Relaxed structures: Lu on ZnSe(110)

The contact is strained to fit the semiconductor's face, in one or more orientations, and the learned potential PET-MAD chose the terminations. DFT then relaxed each cell, with the semiconductor's middle held.

A periodic cell with two interfaces (Lu72Se72Zn64), relaxed in r2SCAN:
208
Lattice="-8.0145 5.6671 0 -4.0073 -11.3342 0 2.1076 -5.7514 44.0869" pbc="T T T"
Zn -6.011 -8.501 0
Se -8.014 -7.084 0
Se -4.007 -7.084 0
Zn -10.018 -2.834 0
Zn -6.011 -2.834 0
Zn -2.004 -2.834 0
Se -8.014 -1.417 0
Se -4.007 -1.417 0
Zn -6.011 2.834 0
Se -8.014 4.25 0
Zn -4.007 -11.334 2.004
Se -6.011 -9.918 2.004
Zn -8.014 -5.667 2.004
Zn -4.007 -5.667 2.004
Se -10.018 -4.25 2.004
Se -6.011 -4.25 2.004
Se -2.004 -4.25 2.004
Zn -8.014 0 2.004
Zn -4.007 0 2.004
Se -6.011 1.417 2.004
Zn -6.011 -8.501 4.007
Se -8.014 -7.084 4.007
Se -4.007 -7.084 4.007
Zn -10.018 -2.834 4.007
Zn -6.011 -2.834 4.007
Zn -2.004 -2.834 4.007
Se -8.014 -1.417 4.007
Se -4.007 -1.417 4.007
Zn -6.011 2.834 4.007
Se -8.014 4.25 4.007
Zn -4.007 -11.334 6.011
Se -6.011 -9.917 6.011
Zn -8.014 -5.667 6.011
Zn -4.007 -5.667 6.011
Se -10.018 -4.25 6.011
Se -6.011 -4.25 6.011
Se -2.004 -4.25 6.011
Zn -8.014 0 6.011
Zn -4.007 0 6.011
Se -6.011 1.417 6.011
Zn -9.981 -2.711 7.876
Zn -5.909 -8.438 7.984
Se -3.958 -6.976 8.007
Se -7.854 -6.975 8.065
Se 0.047 -1.528 8.146
Se -7.894 -1.38 8.123
Se -4.069 -1.181 8.132
Zn -6.337 1.933 8.332
Zn -6.027 -3.083 8.359
Zn -2.215 -3.55 8.465
Zn -1.931 -0.707 9.33
Zn -4.233 -4.936 9.477
Zn -7.127 -5.086 9.675
Se -9.756 -4.385 9.737
Se -5.524 -9.732 10.059
Lu -9.763 -7.284 10.089
Lu -5.576 -0.171 10.263
Lu -8.215 -2.378 10.785
Zn -5.61 -3.349 10.973
Se -8.293 0.303 11.324
Se -3.527 -6.809 11.537
Lu -2.579 -3.847 11.494
Se -7.436 -6.703 11.606
Se -3.13 -1.055 11.695
Lu -3.335 -9.608 11.885
Se -5.373 1.954 12.035
Se -3.44 -12.404 12.149
Lu -6.77 -9.452 12.499
Lu -5.438 -5.485 13.147
Lu -7.643 1.757 13.606
Zn -8.144 -3.805 13.746
Lu -4.971 -2.16 13.657
Lu -9.191 -6.854 13.84
Lu -1.994 -6.883 13.755
Lu -1.367 -0.947 14.07
Zn -2.461 -3.795 14.318
Zn -4.413 -9.562 14.481
Se -7.321 -0.812 14.52
Se -6.497 -7.632 14.58
Se -3.852 0.321 14.73
Lu -1.958 -9.671 16.099
Lu -7.297 -5.785 16.488
Lu -4.121 -4.444 16.46
Lu -4.379 -7.63 16.559
Lu -6.86 -2.624 16.602
Lu -6.195 0.683 16.623
Lu -7.412 -9.102 16.747
Lu -1.005 -3.006 16.744
Lu -1.282 -6.155 16.752
Lu -10.248 -7.265 16.919
Lu -3.63 -1.337 16.911
Lu -4.783 -10.98 17.179
Lu -8.02 -4.121 19.346
Lu -2.553 -7.912 19.38
Lu -5.309 -5.977 19.355
Lu -2.273 -4.543 19.448
Lu -7.465 -0.787 19.428
Lu -4.951 -2.742 19.528
Lu -5.556 -9.242 19.646
Lu -8.27 -7.453 19.622
Lu -4.433 0.596 19.551
Lu -7.214 2.452 19.596
Lu -2.879 -11.245 19.84
Lu -1.83 -1.301 19.801
Lu -1.411 -6.321 22.1
Lu -4.442 -7.706 22.176
Lu -7.213 -5.836 22.232
Lu -4.126 -4.446 22.187
Lu -6.816 -2.605 22.297
Lu -6.401 0.819 22.293
Lu -1.794 -9.623 22.393
Lu -1.094 -3.019 22.449
Lu -3.855 -1.179 22.433
Lu -7.427 -9.125 22.512
Lu -4.813 -11.025 22.633
Lu -10.161 -7.258 22.698
Lu -5.279 -5.967 24.844
Lu -7.429 -0.751 24.869
Lu -2.475 -7.793 24.968
Lu -2.245 -4.701 24.956
Lu -4.556 0.589 25.216
Lu -5.488 -9.134 25.305
Lu -7.919 -3.971 25.343
Lu -4.88 -2.846 25.304
Lu -8.21 -7.392 25.424
Lu 0.685 -3.241 25.38
Lu -2.007 -1.3 25.382
Lu -2.913 -11.151 25.58
Zn -3.473 -6.314 27.162
Zn -0.873 -6.077 27.242
Zn -7.494 -9.315 27.357
Se -4.151 -12.893 27.51
Zn -6.741 -1.916 27.497
Zn -5.857 -7.41 27.581
Se -8.849 -5.636 27.555
Zn -4.15 -1.352 27.627
Lu -5.973 -4.632 28.05
Lu -2.068 -3.559 28.131
Lu -6.057 0.819 28.281
Lu -1.377 -8.696 28.423
Lu -5.945 -11.253 28.826
Lu -4.178 -7.127 29.852
Lu -7.867 -7.03 29.864
Zn -7.523 -0.882 29.859
Se -3.828 -9.867 30.015
Se -3.988 -4.306 30.054
Se -0.037 -3.954 30.114
Se -8.047 -9.864 30.284
Se -7.542 -4.249 30.339
Lu -4.765 -1.67 30.549
Se -1.678 -7.189 31.047
Se -6.133 -12.663 31.337
Se -1.844 -12.674 31.923
Lu -1.731 -9.904 31.865
Se -5.865 -7.189 32.049
Lu -2.071 -4.183 32.002
Lu -10.122 -9.895 32.154
Lu -6.008 -10.034 32.305
Zn -3.493 -7.277 33.062
Zn -5.409 -1.185 33.439
Se -4.176 -3.699 33.806
Se -3.722 -9.759 33.89
Se -8.055 -9.971 34.026
Zn -5.864 -5.484 34.012
Se -0.176 -4.332 34.01
Se -8 -4.284 34.066
Zn -1.62 -11.746 34.217
Zn -2.049 -5.918 34.344
Se -5.927 -12.658 35.973
Zn -7.865 -8.624 36.036
Se -5.89 -7.08 35.975
Se -5.92 -1.428 36
Zn -4.139 -14.212 36.118
Zn -3.936 -8.567 36.117
Zn 0.219 -8.585 36.115
Se -1.956 -12.977 36.167
Zn -3.853 -2.751 36.153
Se -1.857 -7.289 36.27
Zn -5.907 -11.419 38.076
Zn -1.9 -11.419 38.076
Se -7.91 -10.002 38.076
Se -3.903 -10.002 38.076
Zn -5.907 -5.751 38.076
Zn -1.9 -5.751 38.076
Se -7.91 -4.335 38.076
Se -3.903 -4.335 38.076
Se 0.104 -4.335 38.076
Zn -5.907 -0.084 38.076
Zn -3.903 -14.252 40.08
Se -5.907 -12.835 40.08
Se -1.9 -12.835 40.08
Zn -7.91 -8.585 40.08
Zn -3.903 -8.585 40.08
Zn 0.104 -8.585 40.08
Se -5.907 -7.168 40.08
Se -1.9 -7.168 40.08
Zn -3.903 -2.918 40.08
Se -5.907 -1.501 40.08
Zn -5.907 -11.419 42.083
Zn -1.9 -11.419 42.083
Se -7.91 -10.002 42.083
Se -3.903 -10.002 42.083
Se 0.104 -10.002 42.083
Zn -5.907 -5.751 42.083
Zn -1.9 -5.751 42.083
Se -3.903 -4.335 42.083
Se 0.104 -4.335 42.083
Zn -5.907 -0.084 42.083

A periodic cell with two interfaces (Lu58Se69Zn61), relaxed in r2SCAN:
188
Lattice="4.0073 5.6671 0 -12.0218 11.3342 0 -2.5226 0.6637 39.996" pbc="T T T"
Zn -2.004 2.834 0
Zn 2.004 2.834 0
Se -4.007 4.25 0
Se 0 4.25 0
Zn -6.011 8.501 0
Zn -2.004 8.501 0
Se -8.014 9.917 0
Se -4.007 9.918 0
Zn -6.011 14.168 0
Se -8.014 15.585 0
Zn -4.007 5.667 2.004
Zn 0 5.667 2.004
Se -6.011 7.084 2.004
Se -2.004 7.084 2.004
Se 2.004 7.084 2.004
Zn -12.022 11.334 2.004
Zn -8.014 11.334 2.004
Zn -4.007 11.334 2.004
Se -10.018 12.751 2.004
Se -6.011 12.751 2.004
Zn -2.004 2.834 4.007
Se -4.007 4.25 4.007
Se 0 4.25 4.007
Zn -6.011 8.501 4.007
Zn -2.004 8.501 4.007
Se -8.014 9.918 4.007
Se -4.007 9.918 4.007
Zn -10.018 14.168 4.007
Zn -6.011 14.168 4.007
Se -8.014 15.585 4.007
Zn -4.007 5.667 6.011
Zn 0 5.667 6.011
Se -6.011 7.084 6.011
Se -2.004 7.084 6.011
Se 2.004 7.084 6.011
Zn -12.022 11.334 6.011
Zn -8.014 11.334 6.011
Zn -4.007 11.334 6.011
Se -10.018 12.751 6.011
Se -6.011 12.751 6.011
Zn -2.045 2.94 7.915
Zn -5.985 8.622 7.889
Zn -10.12 14.286 7.908
Se -4.029 4.324 8.041
Zn -5.871 14.17 7.994
Se -0.096 4.414 8.136
Se -3.902 9.868 8.091
Se -7.992 15.512 8.086
Zn -2.012 8.284 8.175
Se -7.97 10.042 8.227
Zn -3.289 6.32 9.382
Zn -0.716 6.598 9.52
Se -5.817 6.964 9.762
Se 1.667 7.214 9.892
Se -5.487 12.599 9.881
Se -10.621 12.985 9.91
Lu -8.383 16.579 10.673
Lu -3.604 10.709 10.794
Lu -8.02 12.853 10.756
Lu -7.802 8.889 10.996
Lu -0.607 3.164 11.286
Se -2.212 5.624 11.631
Se 1.281 4.923 12.274
Lu -4.792 6.675 12.28
Se -5.335 9.396 12.57
Zn -10.562 9.519 12.579
Zn -10.679 12.414 12.611
Zn -8.604 10.976 12.722
Se -1.547 9.639 12.78
Se -7.573 6.776 12.893
Zn -8.526 13.845 13.344
Lu -0.391 6.988 13.395
Se -1.943 2.608 13.611
Lu -6.039 11.873 14.1
Lu -12.771 11.455 14.157
Lu 0.669 3.407 14.557
Lu -3.075 5.02 14.551
Lu -7.667 8.923 14.595
Lu -4.025 8.361 15.203
Lu -6.233 5.73 15.294
Lu -9.251 12.01 15.398
Lu -6.974 14.662 15.581
Zn -1.119 8.529 15.889
Lu -2.355 2.208 16.406
Lu -0.633 5.489 16.589
Lu -6.931 10.592 17.268
Lu -4.824 13.217 17.361
Lu -9.401 16.123 17.401
Lu -11.217 13.262 17.592
Lu -4.24 4.702 17.936
Lu -5.704 7.725 17.995
Lu -3.706 10.417 18.14
Lu -2.4 7.577 18.281
Lu -10.003 10.376 18.483
Lu -8.018 13.274 18.61
Lu -1.403 3.58 19.223
Lu 0.546 6.413 19.392
Lu -7.682 9.018 20.304
Lu -12.331 11.951 20.297
Lu -5.748 11.693 20.535
Lu -6.075 6.041 20.692
Lu -10.35 14.885 20.689
Lu -4.107 8.736 20.991
Lu -0.481 8.806 21.045
Lu -2.506 5.843 21.1
Lu -9.169 11.867 21.495
Lu -6.962 14.646 21.484
Lu -1.211 3.011 22.519
Lu 0.398 6.182 22.81
Se -8.657 7.658 22.753
Se -2.266 9.962 22.859
Zn -5.066 6.679 23.262
Lu -12.562 10.882 23.33
Lu -6.283 9.257 23.388
Lu -2.592 7.558 24.037
Lu -7.113 12.563 24.086
Lu -3.648 4.184 24.23
Lu -10.46 13.587 24.151
Lu -9.325 9.96 24.546
Lu -3.628 11.398 24.814
Lu -1.734 1.465 25.638
Zn -8.151 14.794 25.611
Zn -4.678 8.896 25.74
Zn -4.707 6.518 25.756
Se -0.499 7.674 25.823
Lu -0.491 4.817 25.857
Zn -6.606 10.427 25.894
Zn -11.146 11.3 26.05
Se -9.173 7.644 26.305
Se -11.441 13.768 26.818
Lu -8.92 12.514 27.323
Se -6.311 5.143 27.432
Lu -2.69 7.972 27.613
Lu -6.66 7.897 27.751
Se 1.593 5.564 27.896
Se -2.408 5.009 27.954
Lu -10.086 9.323 28.296
Se -7.376 10.506 28.304
Zn -2.378 1.983 29.113
Lu -4.642 5.241 29.593
Zn -10.697 11.872 29.588
Lu -0.377 5.239 29.735
Se -4.576 7.964 29.698
Se -8.294 13.865 29.717
Se -0.665 8.058 29.856
Se -8.539 7.642 29.958
Zn -6.61 12.055 30.113
Se -12.332 13.811 30.099
Se -6.476 5.002 31.855
Se -2.554 5.057 31.852
Zn -8.585 9.133 31.92
Zn -4.474 9.17 31.897
Se -10.577 16.378 31.935
Se -6.546 10.545 32.021
Se -10.534 10.662 31.958
Zn -8.536 14.924 31.985
Zn -4.564 3.536 32.135
Zn -0.541 3.586 32.219
Zn -6.53 6.331 33.985
Zn -2.523 6.331 33.985
Zn 1.485 6.331 33.985
Se -8.533 7.748 33.985
Se -4.526 7.748 33.985
Se -0.519 7.748 33.985
Zn -10.537 11.998 33.985
Zn -6.53 11.998 33.985
Se -12.541 13.415 33.985
Se -8.533 13.415 33.985
Zn -4.526 3.497 35.989
Zn -0.519 3.497 35.989
Se -6.53 4.914 35.989
Se -2.523 4.914 35.989
Zn -8.533 9.164 35.989
Zn -4.526 9.164 35.989
Se -10.537 10.581 35.989
Se -6.53 10.581 35.989
Zn -8.533 14.832 35.989
Se -10.537 16.248 35.989
Zn -6.53 6.331 37.992
Zn -2.523 6.331 37.992
Zn 1.485 6.331 37.992
Se -8.533 7.748 37.992
Se -4.526 7.748 37.992
Se -0.519 7.748 37.992
Zn -10.537 11.998 37.992
Zn -6.53 11.998 37.992
Se -12.541 13.415 37.992
Se -8.533 13.415 37.992

A periodic cell with two interfaces (Lu59Se76Zn70), relaxed in r2SCAN:
205
Lattice="-8.0145 5.6671 0 -4.0073 -11.3342 0 -3.4527 -4.3095 43.315" pbc="T T T"
Zn -6.011 -8.501 0
Se -8.014 -7.084 0
Se -4.007 -7.084 0
Zn -10.018 -2.834 0
Zn -6.011 -2.834 0
Zn -2.004 -2.834 0
Se -8.014 -1.417 0
Se -4.007 -1.417 0
Zn -6.011 2.834 0
Se -8.014 4.25 0
Se -6.011 -9.918 2.004
Zn -12.022 -5.667 2.004
Zn -8.014 -5.667 2.004
Zn -4.007 -5.667 2.004
Se -10.018 -4.25 2.004
Se -6.011 -4.25 2.004
Se -2.004 -4.25 2.004
Zn -8.014 0 2.004
Zn -4.007 0 2.004
Se -6.011 1.417 2.004
Zn -6.011 -8.501 4.007
Se -8.014 -7.084 4.007
Se -4.007 -7.084 4.007
Zn -10.018 -2.834 4.007
Zn -6.011 -2.834 4.007
Zn -2.004 -2.834 4.007
Se -8.014 -1.417 4.007
Se -4.007 -1.417 4.007
Zn -6.011 2.834 4.007
Se -8.014 4.25 4.007
Se -6.011 -9.917 6.011
Zn -12.022 -5.667 6.011
Zn -8.014 -5.667 6.011
Zn -4.007 -5.667 6.011
Se -10.018 -4.25 6.011
Se -6.011 -4.25 6.011
Se -2.004 -4.25 6.011
Zn -8.014 0 6.011
Zn -4.007 0 6.011
Se -6.011 1.417 6.011
Zn -5.977 -8.367 7.892
Zn -9.983 -2.749 7.931
Se -8.021 -7.087 8.009
Se -4.061 -1.494 8.022
Se -7.985 -1.393 8.015
Zn -6.007 2.834 8.006
Se -8.045 4.183 7.966
Se -3.961 -6.998 8.054
Zn -6.073 -2.946 8.139
Zn -2.045 -2.89 8.061
Zn -11.988 -5.432 9.632
Se -6.021 -9.818 9.802
Se -9.818 -4.361 9.754
Zn -4.054 0.171 9.775
Zn -8.063 0.014 10.005
Se -6.109 1.47 10.039
Zn -4.001 -5.62 10.127
Zn -7.846 -5.977 10.196
Se -6.055 -4.271 10.272
Se -1.987 -4.118 10.253
Se -8.185 -1.589 11.957
Se -4.052 -6.995 12.124
Se -11.981 -5.789 12.116
Se -7.88 -7.526 12.193
Lu -10.394 -3.385 12.18
Se -3.968 -0.427 12.233
Lu -1.728 -2.189 12.52
Lu -6.154 -9.721 12.614
Lu -5.705 1.819 12.833
Lu -6.601 -3.517 13.072
Lu -9.845 0.145 13.257
Se -3.936 -3.664 13.468
Se -8.863 -4.579 14.068
Zn -8.114 2.195 14.232
Se -4.634 -9.02 14.759
Lu -11.226 -5.826 14.772
Lu -6.876 -7.199 14.861
Lu -4.179 -1.149 14.987
Zn -6.565 0.499 15.273
Zn -8.205 -9.662 15.406
Zn -1.366 -1.596 15.415
Se -6.543 -2.429 15.69
Zn -5.043 -4.895 15.753
Zn -2.629 -3.7 15.818
Se -9.806 -0.631 15.853
Se -9.399 -7.185 16.24
Lu -8.104 -4.619 16.844
Lu -5.967 -10.52 16.968
Lu -11.226 -2.721 16.999
Lu -7.598 2.382 17.037
Zn -5.082 0.377 17.5
Zn -5.646 -6.385 17.584
Zn -2.415 -1.998 17.661
Lu -7.911 -1.116 17.9
Lu -5.091 -2.921 18.124
Lu -11.106 -5.919 18.219
Lu -2.916 -5.195 18.273
Lu -7.96 -8.136 18.357
Lu -7.588 -11.802 19.896
Lu -9.554 -3.442 19.905
Lu -4.514 -7.554 19.963
Lu -6.367 1.159 20.003
Lu -6.873 -5.384 20.075
Lu -9.086 3.034 20.057
Lu -9.919 -6.89 21.105
Lu -12.611 -4.989 21.066
Lu -6.591 -2.139 21.051
Lu -9.362 -0.274 21.107
Lu -3.932 -4.033 21.314
Lu -7.275 -8.716 21.523
Lu -6.355 -12.877 23.031
Lu -9.095 -11.089 22.981
Lu -11.749 -9.124 23.029
Lu -11.072 -2.578 23.036
Lu -8.365 -4.466 23.136
Lu -5.647 -6.341 23.235
Lu -7.939 -1.26 24.019
Lu -11.356 -5.82 24.172
Lu -8.7 -7.833 24.269
Lu -5.335 -3.14 24.269
Lu -5.896 -9.604 24.464
Lu -10.528 0.695 24.524
Lu -7.876 -11.927 25.814
Lu -10.721 -10.116 25.937
Lu -9.816 -3.357 26.113
Lu -13.206 -7.989 26.256
Lu -4.555 -7.078 26.331
Lu -7.243 -5.405 26.305
Se -8.759 -0.694 26.665
Zn -3.808 -3.483 26.779
Lu -10.191 -6.798 26.99
Lu -7.659 -8.862 27.313
Lu -6.512 -2.157 27.495
Lu -12.801 -4.871 27.682
Se -9.367 -10.984 28.234
Zn -7.37 -12.701 28.413
Se -5.284 -4.96 28.479
Zn -11.485 -9.081 28.553
Se -11.243 -2.421 28.667
Lu -10.315 0.379 28.66
Zn -8.315 -6.45 28.854
Zn -13.631 -8.232 29.373
Zn -11.251 -6.841 29.549
Se -6.479 -9.468 29.795
Lu -9.456 -4.124 30.013
Se -7.319 -2.259 30.126
Lu -5.371 -7.042 30.416
Lu -4.595 -3.036 30.606
Lu -9.124 -8.883 30.68
Zn -12.156 -9.558 31.015
Lu -5.951 -11.863 31.214
Se -7.715 -5.994 31.335
Se -11.327 0.199 31.338
Se -11.412 -5.307 31.479
Se -8.616 -11.498 31.716
Lu -7.213 -0.721 32.424
Se -13.577 -8.264 33.07
Se -5.542 -8.445 33.191
Se -9.359 -2.747 33.151
Se -9.679 -8.596 33.337
Zn -7.598 -4.471 33.34
Se -5.579 -3.044 33.341
Zn -3.314 -4.204 33.454
Zn -11.502 -4.037 33.538
Zn -7.639 -9.803 33.586
Se -11.461 -11.366 35.172
Zn -9.501 -7.159 35.25
Zn -9.489 -12.809 35.332
Zn -13.425 -7.161 35.252
Zn -5.469 -7.151 35.265
Se -11.463 -5.681 35.332
Zn -9.392 -1.494 35.313
Se -11.433 -0.079 35.314
Se -7.451 -11.432 35.368
Se -7.493 -5.777 35.363
Zn -11.467 -9.977 37.304
Zn -7.46 -9.977 37.304
Se -13.471 -8.56 37.304
Se -9.464 -8.56 37.304
Se -5.456 -8.56 37.304
Zn -11.467 -4.31 37.304
Zn -7.46 -4.31 37.304
Zn -3.453 -4.31 37.304
Se -9.464 -2.893 37.304
Se -5.456 -2.893 37.304
Zn -9.464 -12.81 39.308
Se -11.467 -11.393 39.308
Se -7.46 -11.393 39.308
Zn -13.471 -7.143 39.308
Zn -9.464 -7.143 39.308
Zn -5.456 -7.143 39.308
Se -11.467 -5.726 39.308
Se -7.46 -5.726 39.308
Zn -9.464 -1.476 39.308
Se -11.467 -0.059 39.308
Zn -11.467 -9.977 41.311
Zn -7.46 -9.977 41.311
Se -13.471 -8.56 41.311
Se -9.464 -8.56 41.311
Se -5.456 -8.56 41.311
Zn -11.467 -4.31 41.311
Zn -7.46 -4.31 41.311
Zn -3.453 -4.309 41.311
Se -9.464 -2.893 41.311
Se -5.456 -2.893 41.311
